Relaxed structures from a DFT study of interstitial Cu at the 30° Shockley partial in Si (Fd-3m)

They can include metastable forms and reference structures, such as a clean host or a free molecule. Learned potentials proposed many of the starting structures, and made any amorphous part.

The defect in the perfect supercell (CuSi576, net moment 1 μB), relaxed in r2SCAN:
577
Lattice="20.0042 -18.8602 0 20.0042 18.8602 0 0 0 15.3993" pbc="T T T"
Si 20.002 -16.503 0.002
Si 22.224 -15.718 0.003
Si 15.558 -13.359 0.001
Si 22.217 -13.361 0.005
Si 17.78 -12.574 0.002
Si 24.434 -12.572 0.014
Si 11.113 -10.216 0.001
Si 17.781 -10.217 0.001
Si 24.447 -10.215 0.002
Si 13.336 -9.43 0.001
Si 20.003 -9.43 0.002
Si 26.668 -9.427 0.009
Si 13.336 -7.073 0.002
Si 20.004 -7.073 0.002
Si 26.67 -7.07 0.001
Si 8.891 -6.287 0.001
Si 15.559 -6.288 0.002
Si 22.226 -6.286 0.002
Si 28.888 -6.273 0.013
Si 8.891 -3.929 0.002
Si 15.56 -3.93 0.002
Si 22.227 -3.929 0.001
Si 28.893 -3.919 0.004
Si 35.563 -3.928 0.001
Si 4.445 -3.144 0.002
Si 11.114 -3.144 0.002
Si 17.782 -3.144 0.002
Si 24.449 -3.142 0.001
Si 31.118 -3.14 0.002
Si 4.444 -0.787 0.002
Si 11.115 -0.787 0.003
Si 17.783 -0.787 0.002
Si 24.45 -0.785 0.001
Si 31.118 -0.783 0.002
Si 37.785 -0.786 0.001
Si -0.002 -0.001 0.002
Si 6.667 -0.001 0.002
Si 13.337 -0.003 0.003
Si 20.005 0 0.002
Si 26.672 0.002 0.001
Si 33.341 0.002 0.001
Si 6.666 2.356 0.003
Si 13.34 2.355 0.002
Si 20.005 2.357 0.002
Si 26.672 2.359 0.001
Si 33.34 2.359 0.001
Si 8.891 3.134 0.002
Si 15.561 3.142 0.002
Si 22.228 3.144 0.001
Si 28.895 3.145 0.001
Si 35.562 3.144 0.001
Si 8.885 5.492 0.013
Si 15.563 5.498 0.002
Si 22.228 5.501 0.001
Si 28.895 5.502 0.001
Si 17.784 6.287 0.002
Si 24.45 6.288 0.001
Si 31.117 6.287 0.001
Si 17.782 8.643 0.002
Si 24.45 8.645 0.001
Si 11.12 8.652 0.011
Si 13.344 9.433 0.001
Si 20.005 9.43 0.001
Si 26.672 9.431 0.001
Si 13.336 11.79 0.002
Si 20.004 11.787 0.001
Si 26.672 11.788 0.001
Si 15.559 12.575 0.001
Si 22.226 12.573 0.001
Si 22.226 14.931 0.001
Si 17.781 15.717 0.001
Si 11.144 6.265 0.054
Si 18.891 -15.717 1.927
Si 18.888 -13.36 1.928
Si 25.559 -13.361 1.928
Si 14.447 -12.573 1.926
Si 21.109 -12.574 1.93
Si 14.447 -10.216 1.926
Si 21.114 -10.216 1.927
Si 27.782 -10.215 1.93
Si 10.002 -9.43 1.926
Si 16.67 -9.431 1.926
Si 23.337 -9.43 1.928
Si 30.002 -9.428 1.932
Si 10.002 -7.072 1.926
Si 16.671 -7.074 1.926
Si 23.338 -7.072 1.926
Si 30.007 -7.07 1.927
Si 12.225 -6.287 1.927
Si 18.893 -6.287 1.927
Si 25.56 -6.285 1.927
Si 32.229 -6.286 1.927
Si 5.556 -3.929 1.927
Si 12.226 -3.93 1.927
Si 18.894 -3.93 1.927
Si 25.56 -3.928 1.927
Si 32.229 -3.927 1.926
Si 7.779 -3.144 1.927
Si 14.449 -3.145 1.927
Si 21.116 -3.144 1.927
Si 27.781 -3.138 1.929
Si 34.451 -3.142 1.926
Si 1.11 -0.786 1.926
Si 7.779 -0.786 1.927
Si 14.45 -0.788 1.927
Si 21.117 -0.786 1.926
Si 27.782 -0.781 1.928
Si 34.451 -0.785 1.926
Si 3.333 0 1.927
Si 10.003 -0.002 1.927
Si 16.672 -0.001 1.927
Si 23.339 0 1.926
Si 30.006 0.002 1.926
Si 36.673 0 1.926
Si 3.332 2.357 1.927
Si 10.003 2.355 1.929
Si 16.673 2.356 1.927
Si 23.339 2.358 1.926
Si 30.006 2.359 1.926
Si 36.673 2.358 1.926
Si 5.556 3.142 1.928
Si 12.23 3.125 1.933
Si 18.895 3.142 1.927
Si 25.561 3.145 1.926
Si 32.228 3.145 1.926
Si 18.896 5.5 1.927
Si 25.562 5.502 1.926
Si 32.228 5.502 1.926
Si 7.775 6.289 1.934
Si 14.467 6.288 1.933
Si 21.117 6.287 1.926
Si 27.784 6.288 1.926
Si 14.45 8.644 1.928
Si 21.116 8.644 1.926
Si 27.784 8.645 1.926
Si 16.672 9.43 1.927
Si 23.338 9.431 1.926
Si 16.67 11.788 1.926
Si 23.338 11.788 1.926
Si 18.893 12.574 1.926
Si 25.561 12.574 1.926
Si 18.892 14.931 1.926
Si 21.115 15.717 1.926
Si 12.258 5.477 1.976
Si 20.003 -16.503 3.851
Si 22.225 -15.717 3.852
Si 15.556 -13.359 3.852
Si 22.225 -13.36 3.852
Si 17.778 -12.574 3.852
Si 24.448 -12.574 3.853
Si 11.113 -10.215 3.851
Si 17.781 -10.217 3.852
Si 24.449 -10.217 3.852
Si 13.336 -9.43 3.851
Si 20.003 -9.43 3.852
Si 26.67 -9.429 3.854
Si 13.336 -7.073 3.851
Si 20.004 -7.073 3.851
Si 26.672 -7.071 3.851
Si 8.891 -6.287 3.851
Si 15.559 -6.289 3.851
Si 22.226 -6.287 3.852
Si 28.894 -6.285 3.852
Si 8.891 -3.929 3.852
Si 15.56 -3.932 3.851
Si 22.227 -3.929 3.852
Si 28.895 -3.927 3.851
Si 35.563 -3.929 3.851
Si 4.445 -3.143 3.851
Si 11.114 -3.145 3.852
Si 17.782 -3.145 3.852
Si 24.449 -3.142 3.852
Si 31.117 -3.142 3.851
Si 4.445 -0.786 3.852
Si 11.115 -0.788 3.853
Si 17.783 -0.787 3.852
Si 24.45 -0.785 3.851
Si 31.117 -0.785 3.851
Si 37.785 -0.786 3.851
Si -0.001 0 3.851
Si 6.668 -0.001 3.852
Si 13.339 -0.007 3.855
Si 20.006 -0.001 3.851
Si 26.672 0.003 3.852
Si 33.34 0.001 3.851
Si 13.342 2.349 3.857
Si 6.668 2.357 3.852
Si 20.006 2.357 3.851
Si 26.672 2.36 3.851
Si 33.339 2.358 3.851
Si 8.891 3.141 3.852
Si 15.562 3.141 3.853
Si 22.228 3.144 3.851
Si 28.894 3.145 3.851
Si 35.562 3.144 3.851
Si 8.891 5.498 3.853
Si 15.569 5.499 3.857
Si 22.23 5.501 3.85
Si 28.894 5.502 3.851
Si 11.111 6.288 3.865
Si 17.789 6.287 3.854
Si 24.451 6.288 3.85
Si 31.117 6.287 3.851
Si 11.116 8.645 3.852
Si 17.783 8.644 3.852
Si 24.45 8.645 3.851
Si 13.338 9.431 3.851
Si 20.006 9.43 3.851
Si 26.672 9.431 3.851
Si 13.337 11.788 3.851
Si 20.004 11.788 3.851
Si 26.672 11.788 3.851
Si 15.559 12.574 3.851
Si 22.227 12.574 3.851
Si 22.226 14.931 3.851
Si 17.781 15.717 3.851
Si 18.892 -15.717 5.776
Si 18.891 -13.359 5.776
Si 25.56 -13.361 5.777
Si 14.444 -12.573 5.776
Si 21.114 -12.574 5.777
Si 14.446 -10.216 5.776
Si 21.114 -10.217 5.776
Si 27.785 -10.217 5.777
Si 10.002 -9.43 5.776
Si 16.669 -9.431 5.776
Si 23.337 -9.43 5.776
Si 10.002 -7.072 5.776
Si 16.67 -7.074 5.776
Si 23.338 -7.073 5.776
Si 30.007 -7.072 5.776
Si 12.225 -6.287 5.776
Si 18.893 -6.287 5.776
Si 25.56 -6.286 5.776
Si 32.229 -6.286 5.776
Si 5.557 -3.929 5.776
Si 12.226 -3.931 5.777
Si 18.893 -3.93 5.777
Si 25.561 -3.928 5.776
Si 32.229 -3.928 5.776
Si 7.779 -3.144 5.777
Si 14.45 -3.149 5.777
Si 21.116 -3.144 5.776
Si 27.783 -3.141 5.776
Si 34.451 -3.142 5.776
Si 1.11 -0.786 5.776
Si 7.78 -0.786 5.777
Si 14.452 -0.793 5.777
Si 21.117 -0.786 5.776
Si 27.783 -0.784 5.776
Si 34.451 -0.785 5.775
Si 3.333 0 5.776
Si 10.003 -0.002 5.777
Si 16.673 -0.003 5.777
Si 23.338 0.001 5.776
Si 30.006 0.001 5.776
Si 36.673 0.001 5.776
Si 3.333 2.357 5.776
Si 10.004 2.355 5.777
Si 16.675 2.355 5.777
Si 23.339 2.358 5.776
Si 30.005 2.359 5.776
Si 36.673 2.358 5.776
Si 5.556 3.142 5.777
Si 12.226 3.139 5.777
Si 18.896 3.142 5.776
Si 25.56 3.146 5.776
Si 32.228 3.144 5.776
Si 12.231 5.497 5.778
Si 18.902 5.5 5.776
Si 25.561 5.503 5.776
Si 32.227 5.502 5.776
Si 7.779 6.287 5.777
Si 14.452 6.287 5.777
Si 21.121 6.287 5.776
Si 27.783 6.288 5.776
Si 14.45 8.644 5.776
Si 21.117 8.644 5.776
Si 27.784 8.645 5.776
Si 10.002 9.43 5.777
Si 16.672 9.43 5.776
Si 23.339 9.431 5.776
Si 16.671 11.788 5.776
Si 23.338 11.788 5.776
Si 18.893 12.574 5.776
Si 25.561 12.574 5.776
Si 18.892 14.931 5.776
Si 21.115 15.717 5.776
Si 20.003 -16.503 7.701
Si 22.225 -15.717 7.701
Si 15.556 -13.359 7.7
Si 22.225 -13.36 7.701
Si 17.778 -12.574 7.7
Si 24.448 -12.574 7.701
Si 11.113 -10.215 7.701
Si 17.78 -10.216 7.701
Si 24.448 -10.216 7.701
Si 13.336 -9.43 7.701
Si 20.003 -9.43 7.701
Si 26.67 -9.429 7.699
Si 13.336 -7.073 7.701
Si 20.004 -7.073 7.701
Si 26.672 -7.071 7.701
Si 8.891 -6.287 7.701
Si 15.559 -6.289 7.702
Si 22.227 -6.287 7.701
Si 28.894 -6.285 7.7
Si 8.891 -3.929 7.701
Si 15.56 -3.932 7.702
Si 22.227 -3.929 7.701
Si 28.895 -3.927 7.7
Si 35.563 -3.929 7.7
Si 4.445 -3.143 7.701
Si 11.114 -3.145 7.702
Si 17.782 -3.145 7.702
Si 24.449 -3.142 7.701
Si 31.117 -3.142 7.7
Si 4.445 -0.786 7.701
Si 11.115 -0.787 7.701
Si 17.783 -0.787 7.702
Si 24.45 -0.784 7.7
Si 31.117 -0.784 7.7
Si 37.785 -0.786 7.7
Si -0.001 0 7.701
Si 6.668 -0.001 7.701
Si 13.339 -0.007 7.7
Si 20.006 -0.001 7.701
Si 26.671 0.004 7.699
Si 33.34 0.001 7.7
Si 13.342 2.35 7.697
Si 6.668 2.357 7.702
Si 20.006 2.357 7.701
Si 26.672 2.36 7.7
Si 33.339 2.358 7.7
Si 8.891 3.142 7.702
Si 15.562 3.141 7.7
Si 22.228 3.144 7.701
Si 28.894 3.145 7.7
Si 35.562 3.144 7.7
Si 8.891 5.498 7.702
Si 15.569 5.499 7.696
Si 22.23 5.501 7.702
Si 28.894 5.502 7.701
Si 11.112 6.289 7.691
Si 17.789 6.286 7.699
Si 24.451 6.288 7.701
Si 31.117 6.287 7.701
Si 11.116 8.645 7.701
Si 17.783 8.644 7.7
Si 24.45 8.645 7.701
Si 13.338 9.431 7.701
Si 20.006 9.43 7.701
Si 26.672 9.431 7.701
Si 13.336 11.788 7.7
Si 20.004 11.788 7.701
Si 26.672 11.788 7.701
Si 15.559 12.574 7.7
Si 22.227 12.574 7.701
Si 22.227 14.931 7.701
Si 17.781 15.717 7.701
Si 18.891 -15.717 9.625
Si 18.888 -13.36 9.624
Si 25.559 -13.361 9.626
Si 14.446 -12.573 9.626
Si 21.109 -12.574 9.623
Si 14.447 -10.216 9.626
Si 21.114 -10.216 9.626
Si 27.782 -10.215 9.623
Si 10.002 -9.43 9.626
Si 16.67 -9.431 9.626
Si 23.337 -9.43 9.625
Si 30.002 -9.427 9.62
Si 10.002 -7.072 9.626
Si 16.671 -7.074 9.626
Si 23.338 -7.072 9.626
Si 30.007 -7.07 9.624
Si 12.225 -6.287 9.626
Si 18.893 -6.287 9.626
Si 25.56 -6.285 9.625
Si 32.229 -6.286 9.625
Si 5.556 -3.929 9.626
Si 12.226 -3.93 9.626
Si 18.894 -3.93 9.626
Si 25.561 -3.927 9.625
Si 32.229 -3.927 9.625
Si 7.779 -3.144 9.626
Si 14.449 -3.145 9.627
Si 21.116 -3.144 9.626
Si 27.782 -3.137 9.622
Si 34.451 -3.142 9.625
Si 1.11 -0.786 9.626
Si 7.779 -0.786 9.626
Si 14.45 -0.788 9.626
Si 21.117 -0.786 9.626
Si 27.782 -0.781 9.624
Si 34.451 -0.785 9.625
Si 3.333 0 9.626
Si 10.003 -0.002 9.626
Si 16.672 -0.001 9.626
Si 23.339 0.001 9.626
Si 30.006 0.002 9.625
Si 36.673 0 9.625
Si 3.332 2.357 9.626
Si 10.003 2.356 9.625
Si 16.673 2.356 9.626
Si 23.339 2.358 9.626
Si 30.006 2.359 9.625
Si 36.673 2.358 9.625
Si 5.556 3.143 9.626
Si 12.23 3.126 9.621
Si 18.895 3.143 9.626
Si 25.561 3.145 9.626
Si 32.228 3.145 9.625
Si 12.258 5.479 9.581
Si 18.896 5.5 9.626
Si 25.562 5.502 9.626
Si 32.228 5.502 9.625
Si 7.775 6.289 9.621
Si 14.467 6.288 9.621
Si 21.117 6.287 9.626
Si 27.784 6.288 9.626
Si 14.45 8.645 9.624
Si 21.116 8.644 9.626
Si 27.784 8.645 9.626
Si 16.672 9.43 9.626
Si 23.338 9.431 9.626
Si 16.67 11.788 9.625
Si 23.338 11.788 9.626
Si 18.893 12.574 9.626
Si 25.561 12.574 9.626
Si 18.892 14.931 9.625
Si 21.115 15.717 9.626
Si 22.217 -13.361 11.548
Si 24.434 -12.571 11.541
Si 26.667 -9.427 11.544
Si 28.887 -6.272 11.539
Si 28.893 -3.918 11.547
Si 35.563 -3.928 11.55
Si 31.118 -3.14 11.549
Si 31.118 -0.783 11.549
Si 8.885 5.493 11.543
Si 11.143 6.266 11.503
Si 11.12 8.653 11.542
Si 13.337 11.79 11.549
Si 20.002 -16.503 11.55
Si 22.224 -15.718 11.55
Si 15.558 -13.359 11.55
Si 17.78 -12.574 11.55
Si 11.113 -10.215 11.551
Si 17.781 -10.216 11.551
Si 24.447 -10.215 11.551
Si 13.336 -9.43 11.551
Si 20.003 -9.43 11.551
Si 13.336 -7.073 11.551
Si 20.004 -7.073 11.551
Si 26.67 -7.07 11.551
Si 8.891 -6.287 11.551
Si 15.559 -6.288 11.551
Si 22.226 -6.286 11.551
Si 8.891 -3.929 11.551
Si 15.56 -3.93 11.551
Si 22.227 -3.929 11.551
Si 4.445 -3.144 11.551
Si 11.114 -3.144 11.551
Si 17.782 -3.144 11.551
Si 24.449 -3.142 11.551
Si 4.444 -0.786 11.551
Si 11.115 -0.787 11.551
Si 17.783 -0.787 11.551
Si 24.45 -0.785 11.551
Si 37.785 -0.786 11.55
Si -0.001 -0.001 11.55
Si 6.667 -0.001 11.552
Si 13.337 -0.002 11.551
Si 20.005 0 11.551
Si 26.672 0.002 11.55
Si 33.34 0.002 11.55
Si 6.666 2.356 11.55
Si 13.34 2.355 11.552
Si 20.005 2.357 11.551
Si 26.672 2.359 11.55
Si 33.34 2.359 11.55
Si 8.891 3.135 11.552
Si 15.561 3.142 11.551
Si 22.228 3.144 11.551
Si 28.895 3.145 11.55
Si 35.562 3.144 11.55
Si 15.563 5.498 11.551
Si 22.228 5.501 11.551
Si 28.895 5.502 11.551
Si 17.785 6.287 11.551
Si 24.45 6.288 11.551
Si 31.117 6.287 11.55
Si 17.783 8.644 11.55
Si 24.45 8.645 11.551
Si 13.344 9.433 11.551
Si 20.005 9.43 11.55
Si 26.672 9.431 11.551
Si 20.003 11.787 11.55
Si 26.672 11.788 11.551
Si 15.56 12.575 11.551
Si 22.226 12.574 11.551
Si 22.226 14.931 11.551
Si 17.781 15.717 11.55
Si 18.892 -15.716 13.476
Si 18.89 -13.359 13.476
Si 25.5 -13.38 13.477
Si 14.447 -12.573 13.475
Si 21.112 -12.573 13.476
Si 14.447 -10.216 13.476
Si 21.114 -10.216 13.476
Si 27.771 -10.207 13.476
Si 10.002 -9.43 13.476
Si 16.67 -9.431 13.476
Si 23.337 -9.43 13.476
Si 30.006 -9.365 13.476
Si 10.002 -7.072 13.476
Si 16.67 -7.073 13.476
Si 23.338 -7.072 13.476
Si 30.005 -7.007 13.475
Si 12.225 -6.287 13.476
Si 18.893 -6.287 13.476
Si 25.56 -6.286 13.476
Si 32.242 -6.273 13.475
Si 5.556 -3.929 13.476
Si 12.225 -3.929 13.476
Si 18.894 -3.93 13.476
Si 25.561 -3.927 13.475
Si 32.232 -3.919 13.475
Si 7.779 -3.144 13.476
Si 14.448 -3.145 13.476
Si 21.116 -3.143 13.476
Si 27.782 -3.14 13.475
Si 34.455 -3.138 13.475
Si 1.108 -0.789 13.475
Si 7.779 -0.786 13.476
Si 14.45 -0.787 13.476
Si 21.116 -0.786 13.476
Si 27.783 -0.783 13.475
Si 34.453 -0.781 13.475
Si 3.33 -0.005 13.476
Si 10.002 -0.004 13.476
Si 16.672 -0.001 13.476
Si 23.339 0.001 13.476
Si 30.006 0.002 13.475
Si 36.675 0.002 13.476
Si 3.326 2.352 13.476
Si 10.002 2.353 13.476
Si 16.672 2.356 13.476
Si 23.339 2.358 13.476
Si 30.006 2.359 13.475
Si 36.674 2.359 13.475
Si 5.548 3.127 13.477
Si 12.226 3.134 13.476
Si 18.895 3.143 13.476
Si 25.561 3.145 13.475
Si 32.228 3.144 13.475
Si 12.239 5.491 13.477
Si 18.895 5.5 13.476
Si 25.561 5.502 13.475
Si 32.228 5.502 13.475
Si 7.72 6.266 13.477
Si 14.457 6.289 13.476
Si 21.117 6.287 13.476
Si 27.784 6.288 13.475
Cu 10.005 7.076 13.481
Si 14.452 8.645 13.476
Si 21.116 8.644 13.475
Si 27.784 8.645 13.475
Si 16.674 9.431 13.476
Si 23.338 9.431 13.475
Si 16.669 11.788 13.475
Si 23.338 11.788 13.475
Si 18.892 12.573 13.475
Si 25.561 12.574 13.476
Si 18.891 14.93 13.475
Si 21.113 15.715 13.475
